Relaxed structures from a DFT study of the I2 stacking fault on (0001) in a random wurtzite Ga0.833In0.167N alloy

They can include metastable forms and reference structures, such as a clean host or a free molecule. Learned potentials proposed many of the starting structures, and made any amorphous part.

The alloy (Ga60In12N72), relaxed in r2SCAN:
144
Lattice="9.7282 -5.6166 0 0 11.2332 0 1.6214 -0.9361 15.8294" pbc="T T T"
Ga 9.711 -1.886 0.291
Ga 3.338 -1.831 0.303
Ga 8.066 0.912 0.322
Ga 1.671 0.975 0.26
Ga 4.872 0.956 0.331
In 9.69 3.767 0.294
In 1.636 6.514 0.337
Ga 6.498 -1.835 0.372
Ga 3.225 3.7 0.369
Ga 6.459 3.739 0.356
Ga 8.067 6.547 0.354
Ga 4.875 6.589 0.385
N 3.409 -1.924 2.246
N 9.718 -1.709 2.235
N 1.734 1.008 2.184
N 6.519 -1.857 2.346
N 4.884 0.946 2.311
N 8.11 0.941 2.289
N 6.467 3.71 2.315
N 3.224 3.757 2.342
N 7.98 6.456 2.308
N 4.852 6.561 2.339
N 9.597 3.671 2.421
N 1.637 6.58 2.479
Ga 3.267 1.884 2.943
Ga 6.51 1.857 2.927
Ga 4.871 4.69 2.897
In 9.705 -3.71 2.958
In 1.667 -0.958 2.975
Ga 4.916 -0.917 2.969
Ga 8.107 -0.892 2.956
Ga 9.7 1.837 3.032
Ga 8.032 4.642 3.022
Ga 1.606 4.687 2.985
Ga 3.285 7.513 2.974
Ga 6.455 7.495 2.973
N 4.974 4.742 4.83
N 4.873 -0.898 4.949
N 8.105 -0.927 4.93
N 3.1 1.784 4.9
N 6.615 1.791 4.871
N 1.484 4.585 4.931
N 3.27 7.655 4.909
N 6.493 -3.717 4.967
N 9.751 1.862 4.999
N 8.114 4.676 5
N 9.674 -3.754 5.093
N 1.621 10.286 5.099
Ga 9.738 -5.622 5.624
Ga 4.886 -2.755 5.599
Ga 8.084 -2.756 5.616
Ga 3.239 -0.025 5.645
Ga 6.506 -0.009 5.585
Ga 9.694 -0.004 5.617
Ga 1.571 2.767 5.64
In 4.869 2.768 5.592
Ga 8.123 2.786 5.59
In 3.216 5.642 5.599
Ga 6.498 5.637 5.592
Ga 1.641 8.421 5.627
N 9.871 -5.564 7.54
N 7.977 2.727 7.538
N 4.877 -2.806 7.57
N 8.096 -2.608 7.576
N 3.271 -0.016 7.613
N 6.454 0.025 7.558
N 9.733 0.042 7.586
N 1.639 2.821 7.604
N 6.338 5.533 7.57
N 1.772 8.319 7.569
N 4.8 2.768 7.726
N 3.214 5.58 7.731
In 8.102 -4.643 8.197
Ga 6.436 -1.808 8.216
Ga 9.776 -1.809 8.217
Ga 8.073 0.898 8.231
Ga 6.427 3.67 8.247
Ga 4.8 6.573 8.243
Ga 3.273 -1.884 8.256
Ga 4.856 0.906 8.279
Ga 1.685 0.961 8.256
Ga 3.222 3.733 8.32
In 9.748 3.689 8.255
Ga 1.626 6.53 8.298
N 6.341 -1.789 10.166
N 9.896 -1.779 10.16
N 1.664 0.949 10.229
N 4.841 0.899 10.235
N 8.108 0.882 10.206
N 6.492 3.544 10.202
N 4.723 6.652 10.189
N 3.198 9.383 10.234
N 8.254 -4.748 10.309
N 3.258 3.752 10.276
N 1.61 6.58 10.265
N 9.745 3.702 10.38
In 6.433 5.569 10.845
Ga 9.83 -5.653 10.911
Ga 4.807 -2.758 10.877
In 8.126 -2.713 10.866
Ga 3.242 -0.005 10.892
Ga 6.459 0.025 10.883
Ga 9.747 0.022 10.873
Ga 4.83 2.74 10.855
Ga 8.13 2.726 10.889
Ga 1.651 2.809 10.892
Ga 3.208 5.625 10.892
Ga 1.646 8.415 10.936
N 9.873 -5.688 12.849
N 9.734 -0.005 12.837
N 4.728 2.709 12.796
N 8.217 2.715 12.832
N 4.881 -2.77 12.851
N 3.253 -0.015 12.869
N 6.484 0.034 12.857
N 1.578 2.789 12.867
N 3.233 5.601 12.876
N 6.362 5.671 12.936
N 1.678 8.403 12.908
N 8.108 -2.621 12.973
Ga 3.278 -1.862 13.508
Ga 1.659 0.923 13.534
Ga 4.853 0.911 13.503
Ga 8.132 0.898 13.523
Ga 3.208 3.703 13.477
Ga 9.762 3.711 13.481
Ga 1.606 6.525 13.472
Ga 4.82 6.609 13.524
In 8.149 -4.649 13.562
Ga 6.471 -1.805 13.55
Ga 9.752 -1.823 13.553
In 6.455 3.672 13.573
N 11.225 0.849 15.397
N 3.251 3.577 15.432
N 9.561 3.824 15.428
N 9.728 -1.877 15.513
N 3.379 -1.81 15.466
N 6.537 -1.821 15.514
N 1.603 0.907 15.52
N 4.909 0.948 15.473
N 8.094 0.944 15.502
N 4.973 6.64 15.471
N 8.108 -4.638 15.686
N 6.447 3.754 15.7

The alloy (Ga60In12N72), relaxed in r2SCAN:
144
Lattice="9.7282 -5.6166 0 0 11.2332 0 -1.6214 -0.9361 15.8301" pbc="T T T"
Ga 8.059 -4.687 0.344
Ga 3.336 -1.841 0.323
Ga 8.058 0.917 0.336
Ga 1.681 0.976 0.271
Ga 4.884 0.95 0.32
Ga -0.013 3.735 0.303
In 9.693 3.779 0.265
In 1.638 6.523 0.315
Ga 6.492 -1.84 0.357
Ga 3.236 3.698 0.358
Ga 6.448 3.741 0.37
Ga 4.867 6.575 0.402
N 1.759 1.018 2.204
N 7.963 -4.776 2.288
N 3.398 -1.946 2.28
N 6.506 -1.87 2.317
N 4.915 0.929 2.288
N 8.096 0.946 2.317
N 3.245 3.748 2.319
N 6.448 3.715 2.339
N 0.004 3.916 2.261
N 4.833 6.536 2.366
N 1.631 6.604 2.446
N -0.129 9.318 2.379
Ga 8.081 -0.91 2.943
In -0.036 1.891 2.934
Ga 3.326 1.881 2.924
Ga 1.654 4.716 2.943
Ga 6.437 -3.74 2.954
In 1.658 -0.95 2.994
Ga 4.916 -0.925 2.958
Ga 6.496 1.868 2.97
Ga 8.034 4.646 2.998
Ga 4.852 4.674 2.967
Ga -0.028 7.49 2.987
Ga 3.27 7.486 3.024
N 6.432 -3.739 4.932
N 7.977 -1.012 4.903
N 4.86 -0.921 4.929
N 3.378 1.784 4.87
N 6.521 1.871 4.949
N 1.736 4.721 4.865
N 0.017 7.632 4.923
N 4.882 4.674 4.959
N 8.091 4.669 4.957
N 3.254 7.516 5.003
N 1.629 -0.906 5.127
N -0.149 1.783 5.059
Ga 6.503 5.633 5.542
Ga 4.862 -2.756 5.587
Ga 8.021 -2.834 5.628
Ga 3.28 -0.006 5.63
Ga 6.457 0.013 5.594
In 1.647 2.753 5.637
Ga 4.893 2.792 5.566
Ga 8.123 2.822 5.591
In -0.025 5.626 5.617
Ga 3.271 5.624 5.594
Ga 1.635 8.446 5.648
Ga -0.045 -0.048 5.683
N 4.743 2.734 7.522
N 8.254 2.718 7.544
N 6.637 5.69 7.469
N 8.101 -2.783 7.598
N 4.866 -2.607 7.554
N 0.005 -0.03 7.644
N 3.224 0.031 7.593
N 6.494 0.056 7.571
N 3.105 5.524 7.574
N 1.635 8.408 7.607
N -0.029 5.577 7.745
N 1.559 2.763 7.762
Ga 3.202 -1.815 8.218
Ga 6.527 -1.793 8.217
Ga 4.842 0.911 8.236
In 6.508 3.715 8.232
In 4.87 6.592 8.178
Ga 8.159 -4.644 8.25
Ga 1.605 0.894 8.292
Ga 8.111 0.927 8.288
Ga -0.031 3.728 8.324
Ga 3.192 3.665 8.255
Ga 1.563 6.557 8.259
Ga 0.028 9.34 8.271
N 8.143 -4.664 10.226
N 3.103 -1.793 10.168
N 6.648 -1.773 10.16
N 1.595 0.893 10.246
N 4.869 0.886 10.209
N 3.252 3.541 10.207
N 1.48 6.644 10.2
N -0.046 9.378 10.244
N 8.094 0.968 10.26
N 0.009 3.749 10.281
N 5.016 6.485 10.292
N 6.503 3.709 10.363
In 3.198 5.568 10.84
Ga 8.13 -2.806 10.895
In 4.886 -2.717 10.871
Ga -0.007 -0.006 10.894
Ga 3.219 0.023 10.883
Ga 6.505 0.025 10.875
Ga 1.586 2.738 10.855
Ga 4.893 2.729 10.885
Ga 8.127 2.8 10.937
Ga -0.039 5.624 10.895
Ga 6.587 5.582 10.913
Ga 1.567 8.471 10.878
N 6.49 -0.006 12.837
N 1.485 2.709 12.797
N 4.977 2.715 12.826
N 1.639 8.462 12.85
N 8.061 -2.828 12.871
N 0.007 -0.014 12.87
N 3.243 0.032 12.858
N 8.161 2.788 12.912
N 6.629 5.546 12.851
N -0.012 5.602 12.881
N 3.12 5.67 12.929
N 4.867 -2.623 12.979
Ga 8.145 -4.693 13.541
Ga 1.61 0.91 13.502
Ga 4.891 0.901 13.522
Ga 8.087 0.908 13.473
Ga -0.035 3.7 13.479
Ga 6.515 3.711 13.481
Ga 1.581 6.61 13.522
Ga 0.039 9.373 13.508
Ga 3.225 -1.808 13.551
Ga 6.511 -1.822 13.559
In 3.216 3.672 13.567
In 4.901 6.581 13.565
N 7.972 0.849 15.398
N 0.01 3.575 15.436
N 6.307 3.824 15.425
N 8.091 -4.709 15.531
N 6.486 -1.875 15.523
N 0.147 -1.806 15.468
N 3.286 -1.828 15.514
N 1.672 0.944 15.47
N 4.854 0.95 15.501
N 1.738 6.64 15.47
N 4.853 -4.646 15.686
N 3.207 3.755 15.69

The alloy (Ga60In12N72), relaxed in r2SCAN:
144
Lattice="9.7282 -5.6166 0 0 11.2332 0 0 1.8722 15.8286" pbc="T T T"
Ga 9.708 -1.885 0.294
Ga 3.342 -1.836 0.304
Ga 8.048 0.91 0.325
Ga 1.684 0.985 0.262
Ga 4.872 0.955 0.339
In 9.691 3.765 0.289
In 1.631 6.512 0.335
Ga 6.495 -1.84 0.372
Ga 3.226 3.7 0.37
Ga 6.458 3.736 0.355
Ga 8.071 6.546 0.352
Ga 4.881 6.572 0.386
N 9.709 -1.708 2.239
N 1.769 1.036 2.186
N 3.415 9.295 2.248
N 6.512 -1.871 2.344
N 4.884 0.94 2.32
N 8.065 0.935 2.292
N 6.474 3.71 2.312
N 3.224 3.766 2.34
N 4.865 6.53 2.34
N 7.993 6.455 2.304
N 9.606 3.664 2.419
N 1.622 6.58 2.48
In 9.724 -3.717 2.948
Ga 4.877 4.663 2.921
In 1.675 10.294 2.938
Ga 4.917 -0.926 2.978
Ga 8.089 -0.899 2.956
Ga 9.659 1.819 3.008
Ga 3.298 1.909 2.973
Ga 6.483 1.874 2.961
Ga 8.043 4.642 3.016
Ga 1.6 4.688 2.985
Ga 3.295 7.487 2.951
Ga 6.458 7.483 2.967
N 8.061 -0.94 4.932
N 6.479 1.883 4.93
N 1.474 4.58 4.931
N 4.987 4.603 4.869
N 3.359 7.564 4.87
N 4.88 -0.906 4.967
N 9.574 1.781 4.952
N 3.255 1.9 4.953
N 8.126 4.684 4.986
N 6.505 7.49 4.96
N 1.651 10.455 5.045
N 9.725 -3.761 5.077
Ga 8.119 -2.792 5.573
Ga 9.66 -0.051 5.616
Ga 6.487 0.048 5.579
Ga 3.283 0.053 5.634
Ga 1.614 2.767 5.646
Ga 4.884 2.801 5.585
Ga 8.062 2.818 5.616
In 3.243 5.573 5.599
Ga 6.495 5.608 5.575
In 1.582 8.424 5.641
Ga 4.895 8.449 5.594
Ga 0.006 11.239 5.652
N 8.247 -2.733 7.495
N 6.49 0.199 7.546
N 6.353 5.547 7.528
N 3.27 0.005 7.597
N 1.648 2.784 7.614
N 4.836 2.835 7.559
N 8.109 2.861 7.586
N 0.008 5.626 7.587
N 4.723 8.344 7.573
N 0.136 11.14 7.594
N 3.175 5.575 7.732
N 1.589 8.385 7.765
In 6.484 -1.827 8.193
Ga 4.832 1.001 8.216
Ga 8.156 1.005 8.208
Ga 6.452 3.718 8.228
Ga 0.062 3.77 8.244
Ga 4.802 6.48 8.247
In 8.115 6.525 8.248
Ga 1.654 0.922 8.266
Ga 3.233 3.71 8.279
Ga 9.727 3.731 8.309
Ga 1.593 6.533 8.325
Ga 3.182 9.38 8.253
N 1.58 0.958 10.242
N 4.728 1.02 10.166
N 8.274 1.033 10.153
N 3.22 3.706 10.235
N 6.487 3.696 10.204
N 0.042 3.757 10.221
N 4.87 6.354 10.201
N 3.103 9.46 10.197
N 6.636 -1.937 10.304
N 9.714 3.774 10.274
N 1.633 6.557 10.28
N 8.122 6.518 10.375
In 4.815 8.378 10.845
Ga 8.21 -2.842 10.913
Ga 3.191 0.051 10.88
In 6.51 0.096 10.869
Ga 1.62 2.804 10.892
Ga 4.84 2.835 10.881
Ga 8.124 2.832 10.873
Ga 3.208 5.548 10.853
Ga 6.51 5.538 10.886
Ga 0.026 5.617 10.891
Ga 1.585 8.433 10.894
Ga 0.023 11.227 10.937
N 8.11 2.802 12.837
N 3.105 5.517 12.793
N 6.597 5.523 12.828
N 8.253 -2.879 12.85
N 3.261 0.038 12.855
N 9.682 -0.021 12.867
N 1.631 2.794 12.869
N 4.863 2.841 12.854
N 1.611 8.409 12.88
N 4.742 8.478 12.936
N 0.056 11.211 12.912
N 6.487 0.186 12.975
Ga 1.658 0.948 13.511
Ga 0.039 3.732 13.537
Ga 3.234 3.72 13.501
Ga 6.509 3.707 13.52
Ga 9.709 3.715 13.473
Ga 1.586 6.509 13.477
Ga 8.141 6.519 13.481
Ga 3.2 9.415 13.526
In 6.528 -1.842 13.564
Ga 4.85 1.004 13.552
Ga 8.13 0.984 13.555
In 4.834 6.477 13.568
N 9.594 3.651 15.401
N 1.627 6.382 15.433
N 7.94 6.631 15.427
N 9.714 -1.901 15.523
N 8.103 0.928 15.514
N 1.761 1.001 15.473
N 4.916 0.987 15.515
N 3.295 3.759 15.468
N 6.467 3.753 15.498
N 3.354 9.441 15.475
N 6.487 -1.835 15.687
N 4.827 6.555 15.692

The alloy (Ga60In12N72), relaxed in r2SCAN:
144
Lattice="9.7282 -5.6166 0 0 11.2332 0 -1.6214 0.9361 15.8285" pbc="T T T"
Ga 3.336 -1.832 0.306
Ga 8.052 0.916 0.325
Ga 1.675 0.977 0.258
Ga 4.877 0.95 0.323
Ga -0.018 3.734 0.284
In 9.688 3.778 0.276
In 1.632 6.523 0.345
Ga 8.072 6.551 0.348
Ga 6.5 -1.836 0.368
Ga 3.229 3.699 0.374
Ga 6.456 3.737 0.357
Ga 4.877 6.582 0.387
N 1.747 1.01 2.182
N -0.008 3.916 2.223
N 3.401 -1.928 2.254
N 6.528 -1.861 2.341
N 4.894 0.924 2.295
N 8.076 0.949 2.296
N 6.463 3.708 2.32
N 4.858 6.549 2.343
N 7.996 6.467 2.298
N 3.231 3.748 2.353
N -0.142 9.316 2.395
N 1.619 6.608 2.494
Ga 3.296 1.856 2.941
Ga 4.876 4.682 2.923
In 1.654 -0.952 2.977
Ga 4.92 -0.936 2.968
Ga 8.114 -0.887 2.955
In -0.004 1.917 2.954
Ga 6.475 1.861 2.962
Ga 1.606 4.701 2.964
Ga 8.025 4.658 3.016
Ga -0.077 7.491 3.007
Ga 3.297 7.508 2.98
Ga 6.469 7.493 2.96
N 6.528 -3.721 4.945
N 4.892 -0.957 4.949
N 8.121 -0.911 4.926
N 3.24 1.672 4.893
N 6.451 1.846 4.932
N 1.5 4.608 4.886
N 4.989 4.726 4.873
N -0.16 7.586 4.946
N 3.37 7.588 4.92
N 8.077 4.715 4.986
N 0.007 1.874 5.083
N 1.59 10.282 5.101
Ga 4.91 6.559 5.527
Ga 8.112 -4.661 5.621
Ga 6.532 -1.857 5.552
Ga 3.255 -1.829 5.62
Ga 4.874 0.879 5.596
Ga 8.068 0.943 5.601
Ga -0.041 3.746 5.646
In 3.27 3.687 5.587
Ga 6.5 3.703 5.576
In 1.607 6.603 5.61
Ga -0.066 9.4 5.64
Ga 1.605 0.912 5.661
N 6.642 -1.795 7.509
N 6.47 3.548 7.533
N 4.727 6.437 7.461
N 8.203 -4.596 7.573
N 3.107 -1.795 7.574
N 4.859 0.876 7.582
N 8.152 0.943 7.566
N 1.602 0.966 7.611
N 0.044 3.791 7.615
N -0.067 9.395 7.604
N 3.241 3.674 7.719
N 1.615 6.576 7.761
In 4.885 -2.8 8.168
Ga 8.175 -2.762 8.244
Ga 3.191 0.037 8.225
Ga 6.548 0.031 8.194
Ga 8.11 2.773 8.248
In 6.495 5.553 8.238
Ga 0.005 0.025 8.261
Ga 4.859 2.719 8.265
Ga 1.602 2.797 8.282
Ga 3.205 5.54 8.269
Ga -0.002 5.632 8.287
Ga 1.54 8.481 8.252
N 6.649 0.082 10.143
N 8.143 -2.793 10.22
N -0.048 0.029 10.238
N 3.105 0.079 10.175
N 4.878 2.741 10.23
N 1.586 2.781 10.238
N 8.103 2.825 10.231
N 3.253 5.419 10.222
N 1.472 8.533 10.197
N 5.017 -2.887 10.285
N 0.012 5.63 10.253
N 6.502 5.568 10.369
In 3.187 7.449 10.837
Ga 6.589 -3.789 10.907
Ga 1.561 -0.879 10.882
In 4.888 -0.854 10.862
Ga 8.139 -0.934 10.884
Ga -0.009 1.874 10.896
Ga 3.212 1.898 10.882
Ga 6.518 1.883 10.87
Ga 1.582 4.621 10.861
Ga 4.891 4.591 10.893
Ga 8.131 4.662 10.924
Ga -0.035 7.498 10.893
N 6.63 -3.816 12.844
N 6.496 1.864 12.833
N 1.481 4.586 12.799
N 4.974 4.587 12.833
N 8.065 -0.953 12.862
N 1.637 -0.897 12.853
N 0.007 1.86 12.869
N 3.237 1.906 12.856
N 8.162 4.654 12.902
N -0.011 7.474 12.877
N 3.119 7.547 12.93
N 4.866 -0.751 12.969
Ga 8.143 -2.819 13.53
Ga 0.034 0.011 13.503
Ga 6.51 0.048 13.549
Ga 3.228 0.065 13.546
Ga 1.609 2.786 13.503
Ga 4.89 2.769 13.515
Ga 8.09 2.779 13.475
Ga -0.036 5.578 13.482
Ga 6.518 5.583 13.476
Ga 1.578 8.482 13.525
In 4.906 -2.779 13.562
In 3.214 5.547 13.568
N 7.975 2.722 15.402
N 0.011 5.455 15.439
N 6.311 5.7 15.421
N 8.091 -2.834 15.514
N 3.294 0.046 15.51
N 6.484 -0.002 15.509
N 0.139 0.065 15.461
N 1.669 2.821 15.471
N 4.848 2.819 15.493
N 1.73 8.51 15.474
N 4.864 -2.768 15.685
N 3.204 5.625 15.696

The alloy (Ga60In12N72), relaxed in r2SCAN:
144
Lattice="9.7282 -5.6166 0 0 11.2332 0 0 -1.8722 15.8284" pbc="T T T"
Ga 8.073 -4.683 0.348
Ga 9.71 -1.883 0.284
Ga 3.338 -1.832 0.302
Ga 8.051 0.913 0.328
Ga 1.679 0.978 0.257
Ga 4.876 0.95 0.324
In 9.691 3.778 0.278
In 1.631 6.524 0.345
Ga 6.499 -1.838 0.364
Ga 3.23 3.699 0.375
Ga 6.455 3.739 0.365
Ga 4.877 6.583 0.383
N 3.405 -1.929 2.247
N 9.717 -1.703 2.224
N 1.757 1.013 2.181
N 7.998 -4.766 2.299
N 6.523 -1.868 2.333
N 4.892 0.924 2.295
N 8.073 0.94 2.301
N 6.458 3.713 2.331
N 4.858 6.556 2.336
N 9.594 3.699 2.399
N 3.233 3.754 2.352
N 1.615 6.61 2.496
Ga 3.3 1.866 2.946
Ga 4.868 4.699 2.929
Ga 6.469 -3.743 2.961
In 1.668 -0.948 2.977
Ga 4.923 -0.939 2.965
Ga 8.103 -0.904 2.958
In 0.004 1.912 2.951
Ga 6.473 1.859 2.959
Ga 9.642 1.872 3.01
Ga 1.605 4.7 2.96
Ga 8.031 4.658 3.015
Ga 3.296 7.51 2.976
N 6.533 -3.733 4.946
N 4.897 -0.958 4.941
N 8.096 -0.955 4.932
N 3.254 1.702 4.901
N 6.449 1.847 4.926
N 1.496 4.61 4.88
N 4.97 4.769 4.881
N 3.362 7.592 4.913
N 9.54 1.967 4.955
N 8.09 4.707 4.987
N 1.628 -0.943 5.101
N 0.031 1.862 5.079
Ga 6.479 3.719 5.535
Ga 8.132 -4.667 5.606
Ga 6.497 -1.89 5.589
Ga 9.691 -1.882 5.632
Ga 3.281 -1.837 5.635
Ga 4.878 0.878 5.588
Ga 8.044 0.897 5.588
In 3.267 3.715 5.614
Ga 9.699 3.793 5.627
In 1.59 6.61 5.586
Ga 4.901 6.603 5.562
Ga 1.637 0.919 5.676
N 8.087 0.745 7.541
N 6.339 3.628 7.466
N 4.712 6.626 7.529
N 8.246 -4.604 7.553
N 6.481 -1.931 7.575
N 3.23 -1.85 7.591
N 4.858 0.866 7.562
N 1.677 0.983 7.636
N 0.045 3.767 7.592
N 0.096 9.454 7.581
N 1.561 6.597 7.723
N 3.235 3.762 7.76
Ga 4.814 -2.78 8.208
Ga 8.164 -2.77 8.207
Ga 6.462 -0.081 8.228
Ga 3.245 -0.011 8.249
Ga 4.823 2.706 8.236
In 8.115 2.753 8.238
In 6.481 5.622 8.171
Ga 9.72 -0.026 8.282
Ga 0.069 0.054 8.256
Ga 1.617 2.827 8.297
Ga 3.172 5.662 8.273
Ga 1.632 8.471 8.284
N 4.726 -2.736 10.161
N 8.265 -2.721 10.154
N 6.488 -0.064 10.203
N 0.038 0.021 10.229
N 3.22 -0.026 10.213
N 4.874 2.59 10.191
N 3.105 5.715 10.215
N 9.716 0.021 10.257
N 1.633 2.824 10.26
N 6.632 5.532 10.288
N 1.578 8.466 10.256
N 8.123 2.762 10.369
In 4.812 4.615 10.838
In 6.506 -3.667 10.862
Ga 1.621 -0.924 10.897
Ga 4.834 -0.915 10.871
Ga 8.126 -0.921 10.871
Ga 3.204 1.808 10.852
Ga 6.513 1.778 10.884
Ga 0.029 1.88 10.89
Ga 8.211 4.638 10.907
Ga 1.585 4.691 10.902
Ga 0.025 7.478 10.932
Ga 3.185 7.543 10.884
N 4.86 -0.905 12.848
N 8.111 -0.943 12.835
N 3.104 1.776 12.791
N 6.595 1.776 12.826
N 8.253 4.607 12.845
N 9.686 -3.76 12.867
N 1.634 -0.945 12.869
N 1.609 4.665 12.883
N 4.742 4.729 12.931
N 0.055 7.464 12.908
N 3.26 7.526 12.854
N 6.488 -3.563 12.968
Ga 8.129 -2.76 13.549
Ga 4.85 -2.744 13.545
Ga 0.038 -0.011 13.531
Ga 3.234 -0.022 13.501
Ga 6.509 -0.039 13.517
Ga 9.708 -0.029 13.477
Ga 1.588 2.768 13.483
Ga 8.138 2.773 13.478
Ga 3.201 5.67 13.523
Ga 1.658 8.438 13.502
In 4.836 2.731 13.572
In 6.527 5.643 13.558
N 9.594 -0.087 15.404
N 1.633 2.646 15.44
N 7.933 2.89 15.425
N 9.715 -5.644 15.515
N 4.916 -2.761 15.507
N 8.105 -2.811 15.508
N 1.762 -2.742 15.46
N 3.294 0.015 15.469
N 6.469 0.012 15.497
N 3.352 5.701 15.471
N 6.487 -5.578 15.681
N 4.826 2.816 15.697

The alloy (Ga60In12N72), relaxed in r2SCAN:
144
Lattice="9.7282 -5.6166 0 0 11.2332 0 1.6214 0.9361 15.8281" pbc="T T T"
Ga 9.708 -1.885 0.289
Ga 3.334 -1.834 0.308
Ga 8.049 0.914 0.325
Ga 1.675 0.976 0.263
Ga 4.877 0.953 0.321
In 9.693 3.777 0.273
In 1.637 6.526 0.342
Ga 8.072 6.549 0.349
Ga 6.498 -1.835 0.366
Ga 3.235 3.701 0.372
Ga 6.452 3.737 0.361
Ga 4.876 6.58 0.387
N 9.712 -1.708 2.232
N 1.744 1.007 2.191
N 6.517 -1.86 2.336
N 4.893 0.932 2.291
N 8.066 0.94 2.298
N 6.454 3.709 2.324
N 3.243 3.757 2.346
N 4.857 6.549 2.339
N 7.993 6.462 2.301
N 3.395 9.301 2.255
N 9.597 3.687 2.391
N 1.628 6.608 2.491
Ga 3.296 1.87 2.931
Ga 1.612 4.698 2.943
Ga 4.879 4.696 2.947
In 9.72 -3.709 2.969
Ga 4.909 -0.927 2.955
Ga 8.099 -0.896 2.965
Ga 6.473 1.865 2.969
Ga 9.649 1.855 2.994
Ga 8.031 4.641 3.001
Ga 3.307 7.508 2.993
Ga 6.46 7.495 2.953
In 1.657 10.278 2.995
N 4.861 -0.927 4.924
N 3.239 1.712 4.875
N 6.448 1.861 4.945
N 9.557 1.92 4.928
N 1.509 4.601 4.854
N 4.996 4.764 4.909
N 6.515 7.522 4.926
N 3.391 7.588 4.94
N 8.087 -0.938 4.95
N 8.095 4.671 4.958
N 9.714 -3.77 5.114
N 1.595 10.276 5.13
Ga 6.457 -1.857 5.555
Ga 9.701 -1.872 5.607
Ga 4.858 0.906 5.582
Ga 8.046 0.92 5.612
In 3.274 3.715 5.608
Ga 6.506 3.723 5.595
Ga 9.674 3.724 5.622
Ga 8.064 6.519 5.575
In 1.617 6.594 5.581
Ga 4.933 6.594 5.606
Ga 3.269 9.402 5.646
Ga 1.633 0.928 5.655
N 6.337 -1.795 7.52
N 7.961 6.444 7.5
N 9.881 -1.771 7.551
N 8.095 0.879 7.59
N 1.745 1.045 7.595
N 4.841 0.958 7.553
N 9.712 3.559 7.57
N 6.479 3.67 7.565
N 4.862 6.565 7.596
N 3.205 9.4 7.605
N 3.3 3.787 7.744
N 1.682 6.577 7.714
In 8.11 -2.786 8.17
Ga 6.425 0.029 8.199
Ga 9.784 0.048 8.24
Ga 8.084 2.732 8.239
Ga 6.429 5.52 8.206
In 9.747 5.577 8.243
Ga 4.796 8.452 8.21
Ga 3.265 0.028 8.26
Ga 4.878 2.781 8.266
Ga 1.685 2.867 8.29
Ga 3.276 5.647 8.31
Ga 1.636 8.425 8.285
N 3.201 0.028 10.237
N 6.343 0.069 10.153
N 9.882 0.087 10.182
N 8.108 2.745 10.211
N 4.849 2.768 10.227
N 6.481 5.402 10.168
N 4.721 8.511 10.164
N 8.253 -2.887 10.287
N 1.654 2.828 10.254
N 3.276 5.64 10.272
N 1.621 8.462 10.26
N 9.744 5.578 10.373
In 6.43 7.426 10.821
Ga 9.825 -3.782 10.919
Ga 4.806 -0.895 10.865
In 8.12 -0.858 10.871
Ga 3.244 1.874 10.894
Ga 6.46 1.885 10.88
Ga 9.755 1.896 10.873
Ga 4.831 4.608 10.859
Ga 8.127 4.594 10.873
Ga 1.66 4.695 10.896
Ga 3.212 7.503 10.901
Ga 1.644 10.294 10.937
N 4.882 -0.903 12.841
N 9.737 1.87 12.836
N 4.729 4.581 12.797
N 8.215 4.589 12.817
N 9.871 -3.814 12.854
N 3.255 1.86 12.868
N 6.483 1.9 12.855
N 1.585 4.668 12.871
N 3.234 7.477 12.883
N 6.362 7.542 12.915
N 1.677 10.277 12.912
N 8.108 -0.753 12.976
Ga 3.282 0.012 13.501
Ga 6.469 0.062 13.548
Ga 9.753 0.051 13.549
Ga 1.661 2.798 13.531
Ga 4.855 2.783 13.504
Ga 8.131 2.772 13.513
Ga 3.213 5.578 13.486
Ga 9.757 5.583 13.478
Ga 1.604 8.398 13.477
Ga 4.824 8.48 13.52
In 8.144 -2.781 13.563
In 6.458 5.545 13.566
N 11.217 2.719 15.404
N 3.254 5.454 15.444
N 9.553 5.697 15.425
N 6.533 0.046 15.511
N 9.726 -0.003 15.509
N 3.385 0.066 15.458
N 1.607 2.781 15.516
N 4.911 2.821 15.473
N 8.091 2.821 15.491
N 4.978 8.511 15.468
N 8.107 -2.769 15.686
N 6.449 5.627 15.689
